Relaxed structures from a DFT study of N at the asymmetric 52.2° grain boundary (3 -4 0)/(2 -11 10) (Σ75) in CsCl-type RuAl

They can include metastable forms and reference structures, such as a clean host or a free molecule. Learned potentials proposed many of the starting structures, and made any amorphous part.

A form of the boundary (Al155N8Ru155), relaxed in r2SCAN:
318
Lattice="8.9491 0 0.0035 -2.983 14.9152 0.0058 2.1554 -0.6511 31.753" pbc="T T T"
Ru -1.492 7.458 0
Al 5.968 5.36 0.249
Al 0.002 5.366 0.259
Al 2.978 5.361 0.25
Ru 1.484 3.275 0.567
Ru 4.47 3.28 0.574
Ru 7.461 3.278 0.577
Al -0.013 1.186 0.889
Al 2.985 1.194 0.898
Al 5.964 1.195 0.889
Ru -1.491 14.02 1.201
Ru 1.493 14.021 1.196
Ru 4.464 14.015 1.197
Al 0.003 11.933 1.505
Al 2.983 11.934 1.529
Al 5.966 11.939 1.528
Ru -1.489 9.85 1.832
Ru 1.496 9.852 1.831
Ru 4.482 9.854 1.836
Al 0.001 7.754 2.083
Al 3.001 7.758 2.081
Al 5.972 7.759 2.089
Ru 1.505 5.662 2.338
Ru 4.482 5.656 2.332
Ru 7.453 5.658 2.34
Al -0.005 3.575 2.673
Al 2.972 3.569 2.661
Al 5.963 3.575 2.672
Ru 1.47 1.485 2.969
Ru 4.477 1.495 2.982
Ru 7.432 1.485 2.994
Al 0.012 14.326 3.28
Al 2.965 14.313 3.297
Al 5.929 14.31 3.271
Ru -1.476 12.23 3.604
Ru 1.474 12.233 3.609
Ru 4.471 12.229 3.631
Al -0.002 10.157 3.951
Al 2.995 10.166 3.958
Al 5.988 10.158 3.953
Ru 1.517 8.075 4.143
Ru 4.495 8.065 4.179
Ru 7.474 8.065 4.169
Al 0.016 5.949 4.364
Al 5.955 5.944 4.4
Al 3.032 5.951 4.391
Ru 1.489 3.871 4.764
Ru 4.454 3.861 4.755
Ru 7.441 3.86 4.772
Al 2.956 1.802 5.04
Al -0.037 1.804 5.064
Al 5.926 1.81 5.133
Ru -1.531 14.643 5.311
Ru 1.466 14.648 5.409
Ru 4.426 14.627 5.407
Al -0.009 12.541 5.712
Al 2.912 12.527 5.671
Al 6.027 12.514 5.664
Ru -1.503 10.437 6.14
Ru 4.554 10.419 6.1
Ru 1.491 10.468 6.069
Al 0.055 8.386 6.208
Al 3.034 8.384 6.223
Al 6.005 8.341 6.263
Ru 7.503 6.229 6.423
Ru 1.547 6.288 6.427
Ru 4.525 6.226 6.554
Al 5.906 4.148 6.802
Al 0.024 4.239 6.782
Al 2.959 4.21 6.832
Al 8.942 -0.07 7.297
Al 2.848 0.044 7.262
Ru 1.419 2.191 7.274
Ru 4.305 2.157 7.31
Ru 7.458 2.225 7.331
Al 5.894 0.127 7.437
Ru 4.443 12.815 7.641
Ru -1.473 12.883 7.828
Ru 1.448 12.83 8.028
Al 3.055 10.779 8.055
Al -0.045 10.687 8.194
Al 0.141 6.491 8.343
Ru 7.571 8.48 8.337
Al 6.121 6.387 8.428
Al 3.003 6.471 8.407
Ru 1.613 8.661 8.42
N 8.929 1.658 8.519
Ru 4.616 8.549 8.501
Ru 6.051 10.688 8.553
N -1.384 11.564 9.488
Al 3.743 -0.081 9.634
Ru 1.281 0.56 9.56
Ru 5.273 1.89 9.607
N 3.122 9.356 9.557
Al 5.741 13.406 9.582
Ru 3.184 13.963 9.645
Al 2.779 2.706 9.692
Ru 0.172 3.252 9.722
N 2.242 12.15 9.815
Al 7.584 1.159 9.897
Ru 4.199 4.817 9.862
Al 6.649 3.962 10.085
Al 1.54 5.404 10.412
Ru 7.855 6.163 10.372
Ru 2.923 7.619 10.608
Al 0.355 8.201 10.639
Ru 6.827 8.93 10.661
Al 5.369 6.908 10.77
Ru 1.993 10.334 10.865
Al 4.546 9.686 11.025
Al -0.458 10.973 11.107
Ru 6.12 11.628 11.184
Ru 1.171 12.983 11.287
Al 3.727 12.374 11.45
Al -1.3 13.82 11.581
Ru 3.148 0.982 11.74
Ru 5.179 14.489 11.683
Al 5.616 0.308 11.779
Al 0.653 1.686 11.894
Ru 7.115 2.374 12.003
Al 4.622 3.067 11.952
Ru 2.132 3.718 12.062
Al 8.578 4.442 12.245
Ru 6.052 5.124 12.385
Al 3.548 5.81 12.459
Ru 1.05 6.562 12.564
Al 7.485 7.253 12.712
Ru 4.985 7.966 12.888
Al 2.51 8.65 12.947
Ru 0.046 9.323 12.912
Al 6.541 10.02 13.144
Ru 4.042 10.717 13.223
Al 1.574 11.398 13.321
Ru -0.871 12.115 13.362
Al 5.599 12.775 13.535
Ru 3.085 13.502 13.609
Al 0.617 14.217 13.68
Ru 1.123 0.001 13.82
Al 7.57 0.681 13.921
Ru 5.085 1.398 13.976
Al 2.6 2.08 14.045
Ru 9.068 2.774 14.163
Al 6.579 3.466 14.282
Ru 4.081 4.142 14.318
Al 1.6 4.842 14.409
Ru 8.059 5.548 14.565
Al 5.562 6.224 14.684
Ru 3.061 6.938 14.773
Al 0.565 7.652 14.873
Ru 7.032 8.333 15.008
Al 4.536 9.053 15.16
Ru 2.051 9.728 15.193
Al -0.422 10.414 15.274
Ru 6.05 11.113 15.416
Al 3.56 11.807 15.504
Ru 1.075 12.507 15.577
Al -1.396 13.19 15.666
Ru 5.057 13.892 15.787
Al 5.558 -0.318 15.876
Ru 3.077 0.386 15.965
Al 9.53 1.089 16.086
Ru 7.059 1.772 16.176
Al 4.574 2.472 16.248
Ru 2.084 3.166 16.337
Al 8.556 3.865 16.478
Ru 6.083 4.551 16.56
Al 3.598 5.226 16.593
Ru 1.102 5.946 16.744
Al 7.569 6.627 16.88
Ru 5.073 7.341 16.98
Al 2.572 8.055 17.068
Ru 0.075 8.731 17.187
Al 6.534 9.437 17.344
Ru 4.053 10.137 17.435
Al 1.555 10.813 17.471
Ru -0.934 11.505 17.589
Al 5.534 12.199 17.708
Ru 3.049 12.881 17.777
Al 0.564 13.598 17.832
Ru 7.011 14.278 17.932
Al 7.517 0.062 18.072
Ru 5.049 0.777 18.143
Al 2.535 1.504 18.218
Ru 9.005 2.164 18.39
Al 6.56 2.881 18.431
Ru 4.092 3.562 18.53
Al 1.593 4.259 18.609
Ru 8.088 4.956 18.84
Al 5.624 5.629 18.806
Ru 3.149 6.313 18.864
Al 0.649 7.025 19.041
Ru 7.084 7.717 19.188
Al 4.586 8.469 19.294
Ru 2.082 9.155 19.368
Al -0.444 9.837 19.508
Ru 6.002 10.561 19.691
Ru 1.019 11.905 19.749
Al 3.512 11.212 19.8
Al 7.481 12.593 19.858
Ru 4.986 13.297 20.013
Al 2.518 13.97 19.973
Ru 2.955 -0.21 20.069
Al 9.434 0.459 20.171
Al 4.407 1.905 20.302
Ru 6.963 1.296 20.465
Ru 2.014 2.651 20.569
Al 8.592 3.306 20.646
Al 3.588 4.593 20.728
Ru 6.141 3.945 20.887
Al 2.765 7.371 20.983
Ru 1.307 5.349 21.091
Al 7.779 6.078 21.113
Ru 5.211 6.66 21.144
Al 6.594 8.875 21.341
Ru 0.279 8.116 21.38
Al 1.485 10.317 21.668
N 5.892 2.129 21.938
Ru 3.935 9.462 21.89
Al 0.55 13.12 21.856
Ru 7.962 11.027 22.03
Ru 4.95 0.316 22.107
Al 5.355 11.573 22.06
Ru 2.861 12.389 22.146
Al 4.391 14.36 22.118
Al 2.393 0.873 22.171
N 5.012 4.923 22.195
Ru 6.853 13.718 22.192
N 9.518 2.715 22.265
Ru 2.083 3.591 23.199
N -0.795 12.621 23.233
Ru 6.521 5.618 23.333
Ru 3.518 5.73 23.252
Al 5.131 7.808 23.346
Al 2.013 7.892 23.324
Ru 0.563 5.799 23.416
Al 7.993 7.788 23.41
Al 8.179 3.592 23.558
Ru 6.686 1.449 23.724
Al 5.079 3.5 23.698
Ru 9.607 1.396 23.924
Ru 3.691 1.464 24.111
Al 2.24 14.152 24.316
Ru 0.676 12.054 24.421
Ru 3.829 12.122 24.442
Ru 6.715 12.088 24.479
Al 5.286 14.235 24.49
Al -0.808 14.349 24.455
Al 5.175 10.069 24.921
Al 8.11 10.04 24.971
Al 2.228 10.131 24.95
Ru 3.609 8.053 25.198
Ru 0.631 8.05 25.33
Ru 6.587 7.991 25.325
Al 2.129 5.938 25.49
Al 5.1 5.895 25.529
Al 8.079 5.893 25.544
Ru 9.637 3.842 25.612
Ru 6.643 3.811 25.683
Ru 3.58 3.86 25.652
Al 8.143 1.738 26.041
Al 2.107 1.765 26.089
Al 5.222 1.752 26.082
Ru 6.668 -0.369 26.344
Ru 3.708 -0.348 26.346
Ru 9.665 -0.364 26.442
Al 2.208 12.469 26.619
Al -0.778 12.475 26.684
Al 5.178 12.477 26.712
Ru 0.693 10.419 26.98
Ru 3.68 10.418 26.998
Ru 6.645 10.408 26.988
Al 2.179 8.335 27.352
Al 5.102 8.327 27.362
Al 8.118 8.33 27.388
Ru 0.66 6.214 27.584
Ru 3.639 6.214 27.574
Ru 6.617 6.204 27.609
Al 2.146 4.121 27.799
Al 5.139 4.113 27.794
Al 8.136 4.122 27.801
Ru 3.663 2.05 28.121
Ru 6.66 2.046 28.143
Ru 9.61 2.049 28.149
Al 2.205 -0.032 28.481
Al 5.169 -0.034 28.455
Al 8.122 -0.047 28.472
Ru 0.702 12.794 28.758
Ru 3.657 12.784 28.771
Ru 6.664 12.794 28.783
Al 2.171 10.704 29.08
Al 5.162 10.71 29.091
Al 8.139 10.704 29.08
Ru 0.681 8.621 29.412
Ru 3.652 8.623 29.421
Ru 6.629 8.617 29.414
Al 2.162 6.52 29.663
Al 5.133 6.521 29.672
Al 8.133 6.525 29.669
Ru 3.652 4.425 29.917
Ru 6.638 4.427 29.921
Ru 9.623 4.429 29.92
Al 2.168 2.34 30.224
Al 5.15 2.345 30.224
Al 8.131 2.346 30.247
Ru 3.67 0.264 30.555
Ru 6.641 0.258 30.557
Ru 9.625 0.259 30.552
Al 2.17 13.083 30.863
Al 5.149 13.085 30.855
Al 8.147 13.093 30.863
Ru 0.673 11.001 31.176
Ru 3.664 10.999 31.179
Ru 6.65 11.004 31.186
Al 2.166 8.919 31.503
Al 5.156 8.918 31.502
Al 8.132 8.913 31.493
Ru 3.646 6.809 31.753
Ru 6.644 6.818 31.752

A form of the boundary (Al155N8Ru155), relaxed in r2SCAN:
318
Lattice="8.9491 0 0.0075 -2.983 14.9152 -0.0013 1.9912 -1.2417 31.773" pbc="T T T"
Ru -1.492 7.458 0
Ru 1.489 7.461 0.001
Al 0.003 5.368 0.282
Al 2.976 5.369 0.28
Al 5.972 5.362 0.273
Ru 1.487 3.278 0.597
Ru 4.468 3.285 0.599
Ru 7.463 3.28 0.601
Al -0.007 1.19 0.904
Al 2.98 1.196 0.913
Al 5.962 1.2 0.902
Ru -1.494 14.016 1.19
Ru 1.492 14.02 1.18
Ru 4.464 14.019 1.187
Al 0 11.926 1.474
Al 2.99 11.932 1.497
Al 5.958 11.936 1.497
Ru -1.495 9.844 1.805
Ru 1.502 9.845 1.797
Ru 4.48 9.846 1.808
Al 0.004 7.758 2.094
Al 3.004 7.755 2.091
Al 5.969 7.758 2.102
Ru 1.501 5.665 2.362
Ru 4.486 5.662 2.353
Ru 7.458 5.663 2.361
Al 0 3.577 2.704
Al 2.969 3.574 2.693
Al 5.963 3.581 2.699
Ru 1.472 1.483 2.994
Ru 4.474 1.498 2.999
Ru 7.431 1.49 3.003
Al 0.01 14.324 3.267
Al 2.96 14.315 3.279
Al 5.929 14.312 3.262
Ru -1.484 12.224 3.566
Ru 1.476 12.226 3.562
Ru 4.466 12.227 3.6
Al 0.02 10.142 3.892
Al 5.966 10.15 3.911
Al 2.995 10.152 3.906
Ru 1.527 8.067 4.16
Ru 4.495 8.067 4.211
Ru 7.474 8.074 4.18
Al 0.012 5.952 4.399
Al 3.03 5.952 4.409
Al 5.975 5.952 4.43
Ru 1.488 3.87 4.809
Ru 4.452 3.873 4.78
Ru 7.443 3.866 4.802
Al -0.045 1.8 5.084
Al 2.964 1.817 5.081
Al 5.92 1.819 5.147
Ru -1.525 14.639 5.31
Ru 1.462 14.642 5.397
Ru 4.414 14.623 5.393
Al 0 12.523 5.625
Al 2.882 12.516 5.605
Al 6.034 12.508 5.615
Ru -1.5 10.419 6.024
Ru 1.519 10.438 6.033
Ru 4.534 10.443 6.09
Al 0.079 8.372 6.221
Al 5.996 8.348 6.325
Al 3.054 8.375 6.298
Ru 1.566 6.275 6.458
Ru 7.521 6.269 6.483
Ru 4.533 6.215 6.556
Al 0 4.225 6.829
Al 5.931 4.169 6.83
Al 2.945 4.199 6.906
Al 8.924 -0.092 7.271
Al 2.892 0.126 7.266
Ru 1.375 2.154 7.311
Ru 4.341 2.206 7.328
Ru 7.422 2.189 7.365
Al 5.831 0.122 7.464
Ru 4.364 12.839 7.554
Ru -1.423 12.908 7.758
Ru 1.376 12.782 7.928
Al -0.059 10.741 8.002
Al 3.011 10.692 8.154
Ru 6.006 10.877 8.216
Al 6.124 6.442 8.447
Al 0.176 6.469 8.386
Al 3.077 6.468 8.441
Ru 7.662 8.517 8.374
N 8.873 1.529 8.525
Ru 1.638 8.594 8.472
Ru 4.665 8.56 8.607
N 0.206 9.686 9.546
Al 5.728 13.182 9.53
Ru 1.192 0.387 9.56
Ru 3.13 13.713 9.607
Ru 5.189 1.575 9.661
Al 2.736 2.461 9.66
Ru 4.146 4.55 9.748
N 2.199 11.88 9.696
Al 0.626 14.534 9.652
Ru 0.1 3.052 9.782
N 5.625 9.913 9.809
Al 7.531 0.912 9.896
Al 6.572 3.697 10.04
Ru 7.82 5.919 10.349
Al 1.52 5.135 10.378
Ru 2.851 7.304 10.665
Al 0.353 7.958 10.721
Al 5.276 6.572 10.798
Ru 6.747 8.623 10.808
Ru 1.95 10.071 10.84
Al 4.275 9.273 11.114
Al -0.519 10.647 11.166
Ru 6.012 11.321 11.154
Ru 1.087 12.685 11.236
Al 3.602 12.091 11.45
Al -1.375 13.516 11.542
Ru 3.071 0.695 11.747
Ru 5.107 14.178 11.664
Al 5.545 0.004 11.786
Al 0.569 1.397 11.907
Ru 7.038 2.09 12.004
Al 4.549 2.771 11.951
Ru 2.062 3.43 12.054
Al 8.5 4.162 12.239
Ru 5.974 4.81 12.383
Al 3.463 5.508 12.467
Ru 0.978 6.25 12.595
Al 7.427 6.911 12.737
Ru 4.922 7.638 12.93
Al 2.423 8.357 12.953
Ru -0.037 9.01 12.982
Al 6.451 9.719 13.185
Ru 3.964 10.431 13.236
Al 1.484 11.111 13.303
Ru -0.971 11.816 13.36
Al 5.514 12.498 13.545
Ru 3.003 13.205 13.618
Al 0.534 13.906 13.664
Ru 1.047 -0.298 13.814
Al 7.495 0.381 13.917
Ru 5.008 1.089 13.982
Al 2.524 1.782 14.049
Ru 8.991 2.476 14.164
Al 6.503 3.153 14.294
Ru 4.011 3.836 14.32
Al 1.533 4.534 14.418
Ru 7.982 5.232 14.581
Al 5.493 5.902 14.705
Ru 2.989 6.64 14.785
Al 0.492 7.34 14.894
Ru 6.956 8.03 15.027
Al 4.456 8.761 15.176
Ru 1.971 9.437 15.193
Al -0.505 10.134 15.297
Ru 5.963 10.819 15.429
Al 3.48 11.512 15.521
Ru 0.998 12.213 15.578
Al -1.473 12.892 15.676
Ru 4.981 13.597 15.805
Al 5.484 -0.62 15.886
Ru 3.003 0.079 15.966
Al 9.457 0.784 16.095
Ru 6.986 1.463 16.193
Al 4.504 2.164 16.25
Ru 2.021 2.857 16.342
Al 8.489 3.542 16.475
Ru 6.013 4.239 16.578
Al 3.528 4.915 16.595
Ru 1.028 5.646 16.744
Al 7.492 6.336 16.877
Ru 4.995 7.036 16.986
Al 2.491 7.774 17.066
Ru 0.002 8.444 17.191
Al 6.451 9.142 17.353
Ru 3.973 9.84 17.452
Al 1.481 10.523 17.477
Ru -1.007 11.2 17.607
Al 5.46 11.894 17.722
Ru 2.976 12.587 17.79
Al 0.489 13.295 17.854
Ru 6.937 13.974 17.957
Al 7.45 -0.23 18.108
Ru 4.981 0.471 18.154
Al 2.47 1.178 18.226
Ru 8.955 1.86 18.411
Al 6.5 2.565 18.468
Ru 4.02 3.245 18.535
Al 1.533 3.957 18.586
Ru 8.021 4.667 18.789
Al 5.561 5.319 18.818
Ru 3.062 6.038 18.842
Al 0.557 6.765 19.035
Ru 7.006 7.426 19.176
Al 4.521 8.168 19.305
Ru 2.01 8.866 19.388
Al -0.515 9.514 19.533
Ru 5.922 10.246 19.717
Al 3.435 10.905 19.821
Ru 0.946 11.586 19.768
Al 7.415 12.279 19.865
Ru 4.913 12.981 20.024
Al 2.439 13.672 19.986
Ru 2.877 -0.502 20.107
Al 9.359 0.16 20.229
Al 4.382 1.585 20.321
Ru 6.897 0.991 20.535
Ru 1.972 2.355 20.617
Al 8.503 3.029 20.606
Al 3.709 4.403 20.658
Ru 6.034 3.605 20.932
Ru 1.237 5.053 20.963
Al 2.708 7.104 20.974
Al 7.631 5.718 21.05
Ru 5.133 6.372 21.107
Ru 0.164 7.757 21.422
Al 6.464 8.541 21.393
Al 1.412 9.979 21.731
Al 0.453 12.764 21.875
N 2.359 3.763 21.963
Ru 3.838 9.126 22.024
Ru 7.884 10.624 21.99
Al 7.358 -0.858 22.119
N 5.785 1.796 22.075
Al 5.248 11.216 22.112
Ru 2.795 12.101 22.11
Ru 4.854 -0.037 22.164
Al 2.256 0.494 22.241
N 7.778 3.99 22.225
Ru 6.792 13.289 22.211
Ru 3.319 5.116 23.164
N -0.889 12.147 23.247
Ru 6.346 5.082 23.299
Al 1.86 7.234 23.325
Al 4.907 7.208 23.33
Ru 0.322 5.159 23.398
Al 7.808 7.207 23.386
Ru 1.978 2.799 23.555
Al 4.973 2.984 23.617
Ru 6.608 0.894 23.843
Al 8.043 2.935 23.769
Ru 9.407 0.768 24.014
Ru 3.62 0.837 24.217
Al 2.153 13.554 24.308
Ru 0.562 11.487 24.407
Ru 3.643 11.47 24.443
Ru 6.609 11.522 24.461
Al 5.092 13.55 24.505
Al -0.94 13.768 24.5
Al 2.053 9.507 24.941
Al 5.039 9.477 24.865
Al 7.984 9.451 24.942
Ru 3.451 7.461 25.215
Ru 0.463 7.407 25.288
Ru 6.418 7.401 25.314
Al 1.988 5.328 25.447
Al 4.93 5.301 25.473
Al 7.905 5.304 25.55
Ru 3.45 3.233 25.681
Ru 6.466 3.238 25.739
Ru 9.484 3.257 25.747
Al 7.984 1.153 26.146
Al 1.95 1.168 26.157
Al 5.102 1.16 26.167
Ru 6.522 -0.966 26.374
Ru 3.57 -0.947 26.379
Ru 9.509 -0.963 26.461
Al 2.064 11.857 26.625
Al 5.02 11.859 26.69
Al 8.029 11.876 26.687
Ru 0.541 9.81 26.969
Ru 3.533 9.803 26.991
Ru 6.496 9.806 26.963
Al 2.009 7.724 27.342
Al 4.954 7.724 27.362
Al 7.973 7.724 27.372
Ru 0.51 5.602 27.592
Ru 3.489 5.609 27.56
Ru 6.457 5.609 27.612
Al 2.018 3.526 27.86
Al 4.989 3.524 27.865
Al 7.964 3.534 27.88
Ru 3.518 1.449 28.171
Ru 6.508 1.45 28.209
Ru 9.468 1.452 28.205
Al 2.055 -0.636 28.509
Al 5.024 -0.639 28.492
Al 7.974 -0.648 28.504
Ru 0.553 12.186 28.769
Ru 3.51 12.178 28.773
Ru 6.512 12.193 28.778
Al 2.021 10.095 29.072
Al 5.015 10.103 29.078
Al 7.984 10.099 29.068
Ru 0.526 8.013 29.41
Ru 3.498 8.014 29.419
Ru 6.483 8.011 29.409
Al 2.015 5.918 29.669
Al 4.98 5.921 29.68
Al 7.98 5.918 29.678
Ru 3.504 3.83 29.963
Ru 6.482 3.831 29.974
Ru 9.479 3.832 29.966
Al 2.026 1.74 30.274
Al 4.994 1.744 30.275
Al 7.984 1.75 30.298
Ru 3.52 -0.343 30.585
Ru 6.492 -0.344 30.591
Ru 9.478 -0.34 30.581
Al 2.022 12.476 30.869
Al 5.004 12.48 30.859
Al 7.991 12.486 30.868
Ru 0.521 10.396 31.171
Ru 3.516 10.391 31.172
Ru 6.497 10.398 31.174
Al 2.012 8.314 31.499
Al 5.008 8.307 31.491
Al 7.981 8.308 31.489
Ru 6.495 6.215 31.77
